Relaxed surfaces of CrTaTiO6 (Pc)

Miller indices refer to the conventional cell with roughly a = 6.7 Å, b = 5.6 Å, c = 10.4 Å, beta = 104.4°. A slab's termination, or an adsorbate's site, needn't be the most stable one. Unless it was free, the lattice is the bulk crystal's, which may come from another functional.

A (11-2) slab (12 Cr, 72 O, 12 Ta and 12 Ti atoms, net moment 36 μB), relaxed in r2SCAN+U with the first 36 atoms held:
108
Lattice="8.7615 0 0 -0.1562 12.3469 0 0 0 24.454" pbc="T T F"
O 5.656 10.811 9.748
O 1.799 11.49 9.736
O 8.642 2.591 9.828
O 4.753 3.289 9.799
O 2.817 6.721 9.752
O 7.63 7.38 9.775
Ti 4.577 1.389 10.44
Ta 7.29 5.624 10.444
Ti 4.451 7.723 10.371
Cr 1.495 9.627 10.427
Ta 7.313 11.648 10.449
Cr 1.526 3.497 10.481
O 6.423 1.142 10.608
O 2.514 1.773 10.591
O 0.506 5.227 10.597
O 5.36 5.942 10.636
O 3.437 9.284 10.576
O 8.283 10.001 10.574
Ta 2.003 0.136 11.43
O 0.064 0.427 11.378
O 6.805 3.914 11.431
O 2.891 4.604 11.403
O 0.936 7.966 11.352
O 5.814 8.677 11.381
O 3.839 12.161 11.372
Ti 7.804 2.32 11.48
Cr 4.795 10.391 11.518
Cr 4.814 4.248 11.569
Ta 1.866 6.272 11.597
Ti 7.701 8.384 11.622
O 4.519 2.403 12.229
O 0.658 3.098 12.237
O 7.455 6.575 12.216
O 3.511 7.196 12.236
O 1.589 10.615 12.189
O 6.425 11.312 12.173
O 0.461 8.478 6.203
O 5.248 8.922 6.241
O 3.513 0.232 6.302
O 8.207 0.769 6.282
O 6.352 4.373 6.323
O 2.347 4.91 6.298
O 1.085 11.028 6.925
O 5.921 11.676 6.937
O 4.035 2.756 6.96
O 0.139 3.482 6.97
Ti 7.773 5.141 7.02
O 6.959 6.854 6.983
Cr 5.042 7.208 7.035
O 3.055 7.571 6.983
Ti 7.957 11.563 7.031
Cr 5.063 0.997 7.054
Ta 2.074 3.285 7.119
Ta 1.897 9.192 7.074
Ta 5.413 9.988 7.742
O 3.442 10.357 7.724
O 1.564 1.456 7.771
O 6.436 2.166 7.842
O 4.453 5.509 7.827
O 0.58 6.254 7.798
O 7.362 9.712 7.78
Ti 2.481 12.191 7.783
Cr 8.266 7.947 7.898
Cr 8.361 1.822 7.964
Ta 5.332 3.787 7.994
Ti 2.424 6.052 7.977
O 8.105 0.002 8.71
O 4.205 0.655 8.693
O 2.237 4.129 8.739
O 7.046 4.717 8.712
O 5.122 8.162 8.666
O 1.156 8.806 8.698
O 7.152 1.541 13.231
O 2.281 0.91 13.269
O 5.148 5.097 13.304
O 1.208 5.786 13.329
O 8.065 9.214 13.277
O 4.093 9.837 13.255
Ti 1.049 10.204 14.005
Cr 6.742 12.06 14.034
Ta 3.891 1.821 14.103
Cr 6.778 5.921 14.114
Ta 3.819 7.961 14.101
O -0.089 11.707 14.127
O 4.952 0.138 14.184
O 2.926 3.577 14.213
Ti 1.007 3.948 14.244
O 7.752 4.211 14.242
O 5.757 7.679 14.228
O 1.852 8.41 14.174
Ti 4.201 10.736 14.832
Cr 1.429 0.543 14.927
Ta 7.232 2.391 14.867
Ti 4.423 4.772 14.908
O 0.453 2.263 15.026
O 5.302 2.893 15.038
Cr 1.253 6.671 14.994
Ta 7.342 8.853 14.964
O 6.16 10.43 15.022
O 2.304 11.178 14.969
O 3.26 6.384 15.05
O 8.094 7.04 15.066
O 7.1 0.765 15.724
O 2.973 1.335 15.658
O 1.101 4.95 15.702
O 5.817 5.429 15.733
O 3.978 9.122 15.651
O 0.036 9.569 15.751

A (11-2) slab with H2O added as an adsorbate (12 Cr, 2 H, 73 O, 12 Ta and 12 Ti atoms, net moment 36 μB), relaxed in r2SCAN+U with the first 36 atoms held:
111
Lattice="8.7615 0 0 -0.1562 12.3469 0 0 0 24.454" pbc="T T F"
O 7.1 0.765 6.23
O 5.817 5.429 6.221
O 0.036 9.569 6.203
O 2.973 1.335 6.296
O 1.101 4.95 6.252
O 3.978 9.122 6.303
O 0.453 2.263 6.928
O 5.302 2.893 6.916
O 3.26 6.384 6.904
O 8.094 7.04 6.888
O 6.16 10.43 6.932
Cr 1.429 0.543 7.027
Ti 4.423 4.772 7.046
Cr 1.253 6.671 6.96
Ta 7.342 8.853 6.99
O 2.304 11.178 6.985
Ta 7.232 2.391 7.087
Ti 4.201 10.736 7.122
O 2.926 3.577 7.741
Ti 1.007 3.948 7.71
O 7.752 4.211 7.712
O 5.757 7.679 7.726
O 4.952 0.138 7.77
Cr 6.778 5.921 7.84
O 1.852 8.41 7.78
O -0.089 11.707 7.827
Ta 3.891 1.821 7.851
Ta 3.819 7.961 7.853
Ti 1.049 10.204 7.949
Cr 6.742 12.06 7.92
O 5.148 5.097 8.649
O 1.208 5.786 8.625
O 2.281 0.91 8.685
O 7.152 1.541 8.723
O 8.065 9.214 8.676
O 4.093 9.837 8.699
O 4.529 2.401 9.722
O 0.637 3.084 9.724
O 7.47 6.603 9.692
O 3.522 7.214 9.7
O 1.619 10.643 9.72
O 6.401 11.276 9.73
Cr 4.82 4.225 10.426
Ta 1.9 6.283 10.37
Ti 7.949 2.317 10.522
O 6.821 3.903 10.509
O 2.907 4.6 10.526
Ti 7.696 8.394 10.474
Cr 4.775 10.381 10.495
Ta 2.021 0.128 10.56
O 0.071 0.435 10.581
O 0.934 7.976 10.557
O 5.813 8.678 10.575
O 3.855 12.161 10.576
O 0.521 5.238 11.343
Ta 7.295 5.607 11.348
O 5.368 5.942 11.312
O 8.29 10.025 11.338
O 6.439 1.114 11.352
Ti 4.592 1.459 11.426
O 2.532 1.783 11.361
Cr 1.549 3.498 11.442
O 3.427 9.286 11.383
Cr 1.506 9.658 11.407
Ta 7.204 11.661 11.417
Ti 4.413 7.692 11.548
O 8.677 2.618 12.179
O 4.805 3.284 12.189
O 2.824 6.714 12.19
O 7.631 7.374 12.162
O 5.691 10.795 12.245
O 1.816 11.46 12.203
O 4.23 0.644 13.216
O 2.229 4.067 13.243
O 7.063 4.734 13.177
O 1.169 8.808 13.163
O 7.954 12.325 13.2
O 5.126 8.169 13.254
O 1.605 1.435 14.027
Cr 8.404 1.788 13.981
Ta 5.392 3.779 14.011
Ti 2.446 5.938 13.963
Cr 8.295 7.944 14.022
O 6.476 2.13 14.133
O 4.465 5.49 14.098
O 0.602 6.246 14.125
Ti 2.498 12.205 14.069
O 7.39 9.699 14.173
O 3.486 10.359 14.211
Ta 5.431 9.96 14.252
Ti 7.821 5.16 14.82
Ta 1.938 9.162 14.779
Ti 8.003 11.528 14.841
Cr 5.077 0.976 14.863
O 6.983 6.855 14.928
Cr 5.051 7.185 14.871
O 3.074 7.543 14.903
O 1.121 11.013 14.939
O 4.072 2.74 14.995
Ta 2.074 3.222 14.974
O 0.149 3.461 14.968
O 5.959 11.662 15.021
O 3.491 0.238 15.635
O 6.4 4.386 15.596
O 2.377 4.909 15.641
O 8.346 0.731 15.673
O 0.509 8.48 15.689
O 5.263 8.879 15.726
H 2.529 1.184 16.483
H 0.966 1.476 16.568
O 1.85 1.914 16.688

A (11-2) slab with H2O added as an adsorbate (12 Cr, 2 H, 73 O, 12 Ta and 12 Ti atoms, net moment 36 μB), relaxed in r2SCAN+U with the first 36 atoms held:
111
Lattice="8.7615 0 0 -0.1562 12.3469 0 0 0 24.454" pbc="T T F"
O 0.461 8.478 6.203
O 5.248 8.922 6.241
O 3.513 0.232 6.302
O 8.207 0.769 6.282
O 6.352 4.373 6.323
O 2.347 4.91 6.298
O 1.085 11.028 6.925
O 5.921 11.676 6.937
O 4.035 2.756 6.96
O 0.139 3.482 6.97
Ti 7.773 5.141 7.02
O 6.959 6.854 6.983
Cr 5.042 7.208 7.035
O 3.055 7.571 6.983
Ti 7.957 11.563 7.031
Cr 5.063 0.997 7.054
Ta 2.074 3.285 7.119
Ta 1.897 9.192 7.074
Ta 5.413 9.988 7.742
O 3.442 10.357 7.724
O 1.564 1.456 7.771
O 6.436 2.166 7.842
O 4.453 5.509 7.827
O 0.58 6.254 7.798
O 7.362 9.712 7.78
Ti 2.481 12.191 7.783
Cr 8.266 7.947 7.898
Cr 8.361 1.822 7.964
Ta 5.332 3.787 7.994
Ti 2.424 6.052 7.977
O 8.105 0.002 8.71
O 4.205 0.655 8.693
O 2.237 4.129 8.739
O 7.046 4.717 8.712
O 5.122 8.162 8.666
O 1.156 8.806 8.698
O 2.805 6.736 9.741
O 5.667 10.814 9.699
O 1.78 11.459 9.719
O 8.684 2.632 9.759
O 4.743 3.283 9.772
O 7.614 7.368 9.751
Ti 4.427 7.715 10.378
Ti 4.568 1.427 10.51
Cr 1.529 3.494 10.543
Ta 7.276 5.62 10.518
O 3.415 9.293 10.537
Cr 1.482 9.652 10.494
Ta 7.219 11.673 10.492
O 6.415 1.123 10.568
O 2.498 1.771 10.562
O 0.509 5.236 10.593
O 5.349 5.937 10.61
O 8.266 10.019 10.58
O 5.8 8.684 11.339
Ta 1.991 0.103 11.352
O 0.048 0.445 11.353
Ti 7.924 2.339 11.401
O 6.799 3.908 11.4
O 2.897 4.608 11.422
O 0.912 7.976 11.36
Cr 4.774 10.397 11.423
O 3.829 12.15 11.358
Cr 4.807 4.21 11.513
Ta 1.886 6.285 11.54
Ti 7.689 8.396 11.506
O 4.495 2.391 12.228
O 0.609 3.09 12.222
O 7.46 6.584 12.216
O 3.503 7.231 12.227
O 1.558 10.632 12.21
O 6.391 11.303 12.191
O 2.272 0.94 13.232
O 7.133 1.567 13.178
O 4.068 9.867 13.203
O 5.151 5.083 13.264
O 1.232 5.78 13.3
O 7.99 9.172 13.256
Ta 3.821 7.989 14.044
Ti 0.944 10.174 13.994
Cr 6.708 12.084 14.03
Ta 3.829 1.838 14.13
Cr 6.777 5.964 14.057
O 5.723 7.687 14.072
O 1.839 8.428 14.144
O -0.137 11.732 14.103
O 4.916 0.172 14.188
O 2.914 3.621 14.238
O 7.747 4.257 14.243
Ti 0.981 4.013 14.303
Ta 7.211 2.411 14.804
Ti 4.15 10.773 14.769
Cr 1.388 0.542 14.87
Ti 4.428 4.798 14.86
Cr 1.25 6.716 14.938
O 2.259 11.18 14.914
O 0.433 2.289 14.99
O 5.283 2.939 15.02
O 3.265 6.416 15.013
O 8.099 7.05 15.002
Ta 7.273 8.846 15.036
O 6.125 10.462 14.991
O 3.98 9.142 15.636
O 7.072 0.809 15.699
O 2.922 1.338 15.664
O 1.089 5.008 15.733
O 5.79 5.56 15.727
O 0.015 9.595 15.706
H 6.045 7.077 16.561
H 5.254 8.444 16.641
O 6.161 8.058 16.731

A (11-2) slab with H2O added as an adsorbate (12 Cr, 2 H, 73 O, 12 Ta and 12 Ti atoms, net moment 36 μB), relaxed in r2SCAN+U with the first 36 atoms held:
111
Lattice="8.7615 0 0 -0.1562 12.3469 0 0 0 24.454" pbc="T T F"
O 0.461 8.478 6.203
O 5.248 8.922 6.241
O 3.513 0.232 6.302
O 8.207 0.769 6.282
O 6.352 4.373 6.323
O 2.347 4.91 6.298
O 1.085 11.028 6.925
O 5.921 11.676 6.937
O 4.035 2.756 6.96
O 0.139 3.482 6.97
Ti 7.773 5.141 7.02
O 6.959 6.854 6.983
Cr 5.042 7.208 7.035
O 3.055 7.571 6.983
Ti 7.957 11.563 7.031
Cr 5.063 0.997 7.054
Ta 2.074 3.285 7.119
Ta 1.897 9.192 7.074
Ta 5.413 9.988 7.742
O 3.442 10.357 7.724
O 1.564 1.456 7.771
O 6.436 2.166 7.842
O 4.453 5.509 7.827
O 0.58 6.254 7.798
O 7.362 9.712 7.78
Ti 2.481 12.191 7.783
Cr 8.266 7.947 7.898
Cr 8.361 1.822 7.964
Ta 5.332 3.787 7.994
Ti 2.424 6.052 7.977
O 8.105 0.002 8.71
O 4.205 0.655 8.693
O 2.237 4.129 8.739
O 7.046 4.717 8.712
O 5.122 8.162 8.666
O 1.156 8.806 8.698
O 2.809 6.731 9.749
O 7.608 7.355 9.736
O 5.661 10.809 9.7
O 1.785 11.466 9.725
O 8.682 2.636 9.758
O 4.744 3.287 9.771
Ti 4.423 7.706 10.384
Ti 4.57 1.436 10.519
Cr 1.526 3.504 10.543
Ta 7.276 5.562 10.548
O 3.417 9.289 10.537
Cr 1.492 9.66 10.485
Ta 7.212 11.671 10.482
O 6.42 1.118 10.563
O 2.494 1.778 10.557
O 0.506 5.243 10.609
O 5.353 5.935 10.609
O 8.27 10.022 10.553
O 0.046 0.439 11.348
O 0.917 7.974 11.342
O 5.801 8.683 11.342
Ta 1.999 0.121 11.364
Ti 7.938 2.306 11.399
O 6.795 3.891 11.412
O 2.889 4.609 11.426
Ti 7.69 8.354 11.368
Cr 4.768 10.389 11.431
O 3.83 12.152 11.36
Cr 4.793 4.21 11.519
Ta 1.904 6.299 11.574
O 4.492 2.392 12.211
O 0.605 3.08 12.222
O 7.44 6.598 12.206
O 1.577 10.626 12.201
O 6.393 11.297 12.189
O 3.501 7.237 12.261
O 2.244 0.91 13.243
O 7.122 1.559 13.171
O 8.043 9.198 13.175
O 4.069 9.845 13.21
O 5.123 5.093 13.26
O 1.209 5.777 13.309
Ti 0.981 10.215 13.97
Cr 6.698 12.083 14.008
Ta 3.773 1.798 14.126
Cr 6.742 5.943 14.089
Ta 3.771 7.992 14.135
O -0.142 11.726 14.065
O 4.911 0.162 14.163
O 2.872 3.583 14.216
O 7.724 4.235 14.207
O 5.713 7.684 14.221
O 1.812 8.421 14.172
Ti 0.969 3.977 14.303
Ta 7.169 2.429 14.784
Ta 7.298 8.863 14.821
Ti 4.16 10.767 14.768
Ti 4.4 4.772 14.863
O 2.26 11.165 14.935
Cr 1.35 0.51 15
O 0.389 2.281 15.02
O 5.253 2.904 14.985
O 3.228 6.389 15.041
Cr 1.214 6.691 14.96
O 8.064 7.058 15.026
O 6.121 10.452 14.969
O 3.95 9.163 15.642
O 7.037 0.808 15.71
O 2.938 1.332 15.694
O 1.049 4.983 15.731
O 5.787 5.43 15.699
O -0.048 9.616 15.707
H 8.303 0.221 16.575
H 0.277 11.296 16.698
O 0.326 12.271 16.746

A (11-2) slab with H2O added as an adsorbate (12 Cr, 2 H, 73 O, 12 Ta and 12 Ti atoms, net moment 36 μB), relaxed in r2SCAN+U with the first 36 atoms held:
111
Lattice="8.7615 0 0 -0.1562 12.3469 0 0 0 24.454" pbc="T T F"
O 7.1 0.765 6.23
O 5.817 5.429 6.221
O 0.036 9.569 6.203
O 2.973 1.335 6.296
O 1.101 4.95 6.252
O 3.978 9.122 6.303
O 0.453 2.263 6.928
O 5.302 2.893 6.916
O 3.26 6.384 6.904
O 8.094 7.04 6.888
O 6.16 10.43 6.932
Cr 1.429 0.543 7.027
Ti 4.423 4.772 7.046
Cr 1.253 6.671 6.96
Ta 7.342 8.853 6.99
O 2.304 11.178 6.985
Ta 7.232 2.391 7.087
Ti 4.201 10.736 7.122
O 2.926 3.577 7.741
Ti 1.007 3.948 7.71
O 7.752 4.211 7.712
O 5.757 7.679 7.726
O 4.952 0.138 7.77
Cr 6.778 5.921 7.84
O 1.852 8.41 7.78
O -0.089 11.707 7.827
Ta 3.891 1.821 7.851
Ta 3.819 7.961 7.853
Ti 1.049 10.204 7.949
Cr 6.742 12.06 7.92
O 5.148 5.097 8.649
O 1.208 5.786 8.625
O 2.281 0.91 8.685
O 7.152 1.541 8.723
O 8.065 9.214 8.676
O 4.093 9.837 8.699
O 4.517 2.387 9.726
O 0.642 3.079 9.736
O 7.469 6.6 9.691
O 3.517 7.211 9.695
O 1.616 10.645 9.726
O 6.401 11.277 9.731
Cr 4.816 4.22 10.426
Ta 1.897 6.278 10.376
Ta 2.021 0.148 10.52
Ti 7.955 2.318 10.528
O 6.819 3.896 10.506
O 2.903 4.594 10.534
Ti 7.68 8.385 10.474
Cr 4.773 10.377 10.494
O 0.076 0.426 10.583
O 0.936 7.975 10.557
O 5.81 8.676 10.573
O 3.837 12.149 10.585
O 0.518 5.235 11.349
O 5.364 5.936 11.306
O 8.289 10.02 11.34
O 6.433 1.107 11.354
Ti 4.598 1.461 11.438
O 2.523 1.772 11.375
Ta 7.29 5.601 11.352
O 3.421 9.285 11.382
Cr 1.5 9.644 11.407
Ta 7.202 11.649 11.424
Cr 1.551 3.5 11.482
Ti 4.395 7.68 11.555
O 8.679 2.606 12.189
O 4.797 3.269 12.183
O 2.825 6.709 12.182
O 7.625 7.369 12.159
O 5.684 10.793 12.241
O 1.808 11.466 12.221
O 4.206 0.62 13.23
O 7.048 4.727 13.168
O 1.171 8.8 13.162
O 7.962 12.318 13.196
O 2.213 4.062 13.278
O 5.114 8.166 13.25
Ti 2.423 5.839 13.946
Ti 2.417 12.167 13.933
Cr 8.398 1.782 13.992
Ta 5.371 3.779 14.021
Cr 8.292 7.94 14.029
O 1.624 1.409 14.073
O 6.467 2.115 14.112
O 4.462 5.486 14.086
O 0.585 6.238 14.133
O 7.375 9.689 14.166
O 3.475 10.378 14.203
Ta 5.424 9.955 14.251
Ti 7.817 5.155 14.804
Ta 1.959 9.13 14.778
Ti 8.004 11.518 14.846
Cr 5.091 0.97 14.853
O 0.142 3.469 14.94
O 6.971 6.849 14.925
Cr 5.03 7.181 14.868
O 3.069 7.531 14.898
O 1.13 11.019 14.917
O 4.069 2.714 14.988
O 5.951 11.659 15.004
Ta 2.054 3.166 15.153
O 6.39 4.368 15.585
O 3.538 0.155 15.701
O 8.298 0.716 15.664
O 2.395 4.905 15.657
O 0.504 8.502 15.686
O 5.244 8.879 15.725
H 3.032 0.767 16.274
H 1.048 1.597 16.842
O 1.864 2.121 16.77

A (11-2) slab (12 Cr, 72 O, 12 Ta and 12 Ti atoms, net moment 36 μB), relaxed in r2SCAN+U with the first 36 atoms held:
108
Lattice="8.7615 0 0 -0.1562 12.3469 0 0 0 24.454" pbc="T T F"
O 7.1 0.765 6.23
O 5.817 5.429 6.221
O 0.036 9.569 6.203
O 2.973 1.335 6.296
O 1.101 4.95 6.252
O 3.978 9.122 6.303
O 0.453 2.263 6.928
O 5.302 2.893 6.916
O 3.26 6.384 6.904
O 8.094 7.04 6.888
O 6.16 10.43 6.932
Cr 1.429 0.543 7.027
Ti 4.423 4.772 7.046
Cr 1.253 6.671 6.96
Ta 7.342 8.853 6.99
O 2.304 11.178 6.985
Ta 7.232 2.391 7.087
Ti 4.201 10.736 7.122
O 2.926 3.577 7.741
Ti 1.007 3.948 7.71
O 7.752 4.211 7.712
O 5.757 7.679 7.726
O 4.952 0.138 7.77
Cr 6.778 5.921 7.84
O 1.852 8.41 7.78
O -0.089 11.707 7.827
Ta 3.891 1.821 7.851
Ta 3.819 7.961 7.853
Ti 1.049 10.204 7.949
Cr 6.742 12.06 7.92
O 5.148 5.097 8.649
O 1.208 5.786 8.625
O 2.281 0.91 8.685
O 7.152 1.541 8.723
O 8.065 9.214 8.676
O 4.093 9.837 8.699
O 4.528 2.4 9.725
O 0.625 3.074 9.699
O 7.47 6.607 9.687
O 3.525 7.219 9.702
O 1.62 10.641 9.723
O 6.406 11.278 9.734
Cr 4.822 4.223 10.42
Ta 1.9 6.291 10.368
Ti 7.94 2.304 10.528
O 6.823 3.898 10.513
O 2.91 4.605 10.498
Ti 7.695 8.399 10.472
Cr 4.781 10.384 10.494
Ta 2.019 0.116 10.577
O 0.068 0.432 10.575
O 0.937 7.978 10.561
O 5.817 8.678 10.579
O 3.86 12.163 10.579
O 0.521 5.232 11.319
Ta 7.295 5.61 11.337
O 5.37 5.94 11.311
O 8.292 10.022 11.342
O 6.44 1.115 11.355
Ti 4.589 1.452 11.429
O 2.528 1.785 11.369
Cr 1.542 3.494 11.368
O 3.432 9.289 11.387
Cr 1.51 9.661 11.414
Ta 7.211 11.659 11.426
Ti 4.409 7.692 11.55
O 8.703 2.609 12.17
O 4.806 3.291 12.186
O 2.826 6.72 12.196
O 7.637 7.369 12.159
O 5.69 10.795 12.244
O 1.815 11.462 12.207
O 2.261 4.106 13.142
O 4.225 0.656 13.227
O 7.086 4.736 13.175
O 1.176 8.816 13.177
O 7.97 12.322 13.197
O 5.123 8.155 13.26
Cr 8.402 1.782 14
Ta 5.421 3.793 13.991
Ti 2.476 6.019 14.015
Cr 8.3 7.936 14.014
O 6.489 2.145 14.099
O 4.479 5.497 14.105
O 0.622 6.25 14.12
O 1.606 1.422 14.169
O 7.392 9.681 14.157
Ta 5.45 9.947 14.246
O 3.488 10.343 14.225
Ti 2.559 12.173 14.178
Ta 2.119 3.245 14.749
Ti 7.852 5.146 14.823
Ta 1.915 9.183 14.804
Cr 5.109 0.986 14.858
O 0.19 3.461 14.949
O 7.001 6.844 14.927
Cr 5.083 7.185 14.886
O 3.087 7.562 14.944
Ti 7.996 11.537 14.854
O 4.08 2.751 14.968
O 1.128 11.01 14.988
O 5.953 11.653 14.995
O 8.244 0.729 15.647
O 6.43 4.378 15.592
O 2.38 4.883 15.596
O 3.569 0.226 15.652
O 0.499 8.457 15.697
O 5.291 8.876 15.733

A (11-2) slab with NH3 added as an adsorbate (12 Cr, 3 H, 1 N, 72 O, 12 Ta and 12 Ti atoms, net moment 36 μB), relaxed in r2SCAN+U with the first 36 atoms held:
112
Lattice="8.7615 0 0 -0.1562 12.3469 0 0 0 24.454" pbc="T T F"
O 7.1 0.765 6.23
O 5.817 5.429 6.221
O 0.036 9.569 6.203
O 2.973 1.335 6.296
O 1.101 4.95 6.252
O 3.978 9.122 6.303
O 0.453 2.263 6.928
O 5.302 2.893 6.916
O 3.26 6.384 6.904
O 8.094 7.04 6.888
O 6.16 10.43 6.932
Cr 1.429 0.543 7.027
Ti 4.423 4.772 7.046
Cr 1.253 6.671 6.96
Ta 7.342 8.853 6.99
O 2.304 11.178 6.985
Ta 7.232 2.391 7.087
Ti 4.201 10.736 7.122
O 2.926 3.577 7.741
Ti 1.007 3.948 7.71
O 7.752 4.211 7.712
O 5.757 7.679 7.726
O 4.952 0.138 7.77
Cr 6.778 5.921 7.84
O 1.852 8.41 7.78
O -0.089 11.707 7.827
Ta 3.891 1.821 7.851
Ta 3.819 7.961 7.853
Ti 1.049 10.204 7.949
Cr 6.742 12.06 7.92
O 5.148 5.097 8.649
O 1.208 5.786 8.625
O 2.281 0.91 8.685
O 7.152 1.541 8.723
O 8.065 9.214 8.676
O 4.093 9.837 8.699
O 4.528 2.401 9.724
O 0.637 3.083 9.723
O 7.471 6.604 9.688
O 3.522 7.215 9.7
O 1.619 10.643 9.722
O 6.402 11.276 9.73
Cr 4.82 4.225 10.423
Ta 1.897 6.284 10.369
Ti 7.953 2.313 10.526
O 6.823 3.899 10.51
O 2.908 4.603 10.519
Ti 7.695 8.398 10.473
Cr 4.777 10.381 10.493
Ta 2.021 0.123 10.571
O 0.069 0.434 10.576
O 0.936 7.977 10.558
O 5.814 8.678 10.574
O 3.858 12.162 10.576
O 0.521 5.236 11.339
Ta 7.295 5.608 11.338
O 5.369 5.942 11.308
O 8.29 10.024 11.339
O 6.439 1.114 11.354
Ti 4.59 1.455 11.422
O 2.531 1.782 11.372
Cr 1.552 3.499 11.432
O 3.428 9.286 11.383
Cr 1.507 9.66 11.409
Ta 7.206 11.662 11.415
Ti 4.408 7.69 11.543
O 8.692 2.61 12.183
O 4.802 3.286 12.186
O 2.826 6.716 12.192
O 7.632 7.371 12.16
O 5.692 10.794 12.244
O 1.816 11.461 12.207
O 4.226 0.647 13.217
O 2.242 4.081 13.226
O 7.063 4.735 13.171
O 1.167 8.806 13.164
O 7.969 12.324 13.196
O 5.127 8.161 13.251
Cr 8.405 1.784 13.992
Ta 5.393 3.781 13.998
Ti 2.451 5.94 13.969
Cr 8.296 7.937 14.019
O 1.609 1.429 14.122
O 6.487 2.139 14.11
O 4.47 5.491 14.099
O 0.606 6.243 14.124
Ti 2.537 12.183 14.13
O 7.393 9.688 14.168
Ta 5.44 9.949 14.241
O 3.485 10.342 14.206
Cr 5.104 0.975 14.845
Ti 7.823 5.156 14.808
Ta 1.933 9.155 14.782
Ti 8.006 11.524 14.835
Ta 2.085 3.217 14.942
O 6.986 6.852 14.929
Cr 5.056 7.184 14.87
O 3.077 7.542 14.911
O 4.083 2.737 14.99
O 0.155 3.469 14.956
O 1.13 11.007 14.967
O 5.961 11.652 14.997
O 3.557 0.204 15.64
O 6.408 4.381 15.595
O 2.381 4.905 15.642
O 8.279 0.719 15.67
O 0.507 8.468 15.694
O 5.27 8.878 15.727
H 0.912 1.627 16.829
H 2.528 1.326 16.885
N 1.831 2.077 16.9
H 1.895 2.588 17.772

A (11-2) slab with NH3 added as an adsorbate (12 Cr, 3 H, 1 N, 72 O, 12 Ta and 12 Ti atoms, net moment 36 μB), relaxed in r2SCAN+U with the first 36 atoms held:
112
Lattice="8.7615 0 0 -0.1562 12.3469 0 0 0 24.454" pbc="T T F"
O 7.1 0.765 6.23
O 5.817 5.429 6.221
O 0.036 9.569 6.203
O 2.973 1.335 6.296
O 1.101 4.95 6.252
O 3.978 9.122 6.303
O 0.453 2.263 6.928
O 5.302 2.893 6.916
O 3.26 6.384 6.904
O 8.094 7.04 6.888
O 6.16 10.43 6.932
Cr 1.429 0.543 7.027
Ti 4.423 4.772 7.046
Cr 1.253 6.671 6.96
Ta 7.342 8.853 6.99
O 2.304 11.178 6.985
Ta 7.232 2.391 7.087
Ti 4.201 10.736 7.122
O 2.926 3.577 7.741
Ti 1.007 3.948 7.71
O 7.752 4.211 7.712
O 5.757 7.679 7.726
O 4.952 0.138 7.77
Cr 6.778 5.921 7.84
O 1.852 8.41 7.78
O -0.089 11.707 7.827
Ta 3.891 1.821 7.851
Ta 3.819 7.961 7.853
Ti 1.049 10.204 7.949
Cr 6.742 12.06 7.92
O 5.148 5.097 8.649
O 1.208 5.786 8.625
O 2.281 0.91 8.685
O 7.152 1.541 8.723
O 8.065 9.214 8.676
O 4.093 9.837 8.699
O 4.528 2.401 9.724
O 0.625 3.075 9.7
O 7.471 6.609 9.686
O 3.527 7.221 9.702
O 1.621 10.64 9.724
O 6.403 11.276 9.731
Cr 4.824 4.225 10.419
Ta 1.912 6.296 10.359
Ti 7.94 2.304 10.529
O 6.823 3.898 10.516
O 2.911 4.608 10.5
Ti 7.702 8.404 10.475
Cr 4.777 10.381 10.494
Ta 2.009 0.117 10.576
O 0.067 0.435 10.573
O 0.936 7.978 10.562
O 5.821 8.679 10.582
O 3.857 12.162 10.575
O 0.524 5.235 11.317
Ta 7.301 5.614 11.331
O 5.371 5.941 11.313
O 8.293 10.023 11.342
O 6.438 1.116 11.351
Ti 4.583 1.444 11.42
O 2.528 1.785 11.367
Cr 1.541 3.497 11.369
O 3.433 9.284 11.394
Cr 1.511 9.66 11.415
Ta 7.199 11.658 11.426
Ti 4.44 7.703 11.581
O 8.705 2.608 12.172
O 4.803 3.29 12.184
O 2.826 6.719 12.206
O 7.636 7.366 12.167
O 5.689 10.799 12.24
O 1.816 11.462 12.209
O 2.263 4.111 13.146
O 4.217 0.651 13.219
O 7.083 4.736 13.173
O 1.157 8.809 13.175
O 7.975 12.322 13.19
O 5.123 8.146 13.278
Cr 8.406 1.778 14.001
Ta 5.423 3.785 13.976
Ti 2.492 6.027 13.986
Cr 8.291 7.921 14.032
O 6.491 2.133 14.081
O 4.474 5.482 14.117
O 0.63 6.234 14.13
O 1.612 1.422 14.184
O 7.386 9.664 14.171
O 3.48 10.333 14.229
Ti 2.558 12.168 14.178
Ta 5.438 9.899 14.256
Cr 5.115 0.971 14.841
Ta 2.126 3.248 14.752
Ti 7.859 5.14 14.81
Ta 1.899 9.186 14.796
Ti 7.976 11.532 14.842
O 3.062 7.56 14.947
O 4.088 2.743 14.968
O 0.199 3.456 14.954
O 7.013 6.821 14.975
Cr 5.057 7.147 15.018
O 1.118 11.01 14.984
O 5.948 11.639 14.968
O 8.231 0.721 15.648
O 6.455 4.332 15.599
O 2.4 4.865 15.634
O 3.578 0.217 15.651
O 0.497 8.454 15.712
O 5.28 8.902 15.785
H 5.434 5.48 16.93
H 3.842 5.906 16.917
N 4.793 6.269 16.869
H 4.958 6.919 17.627
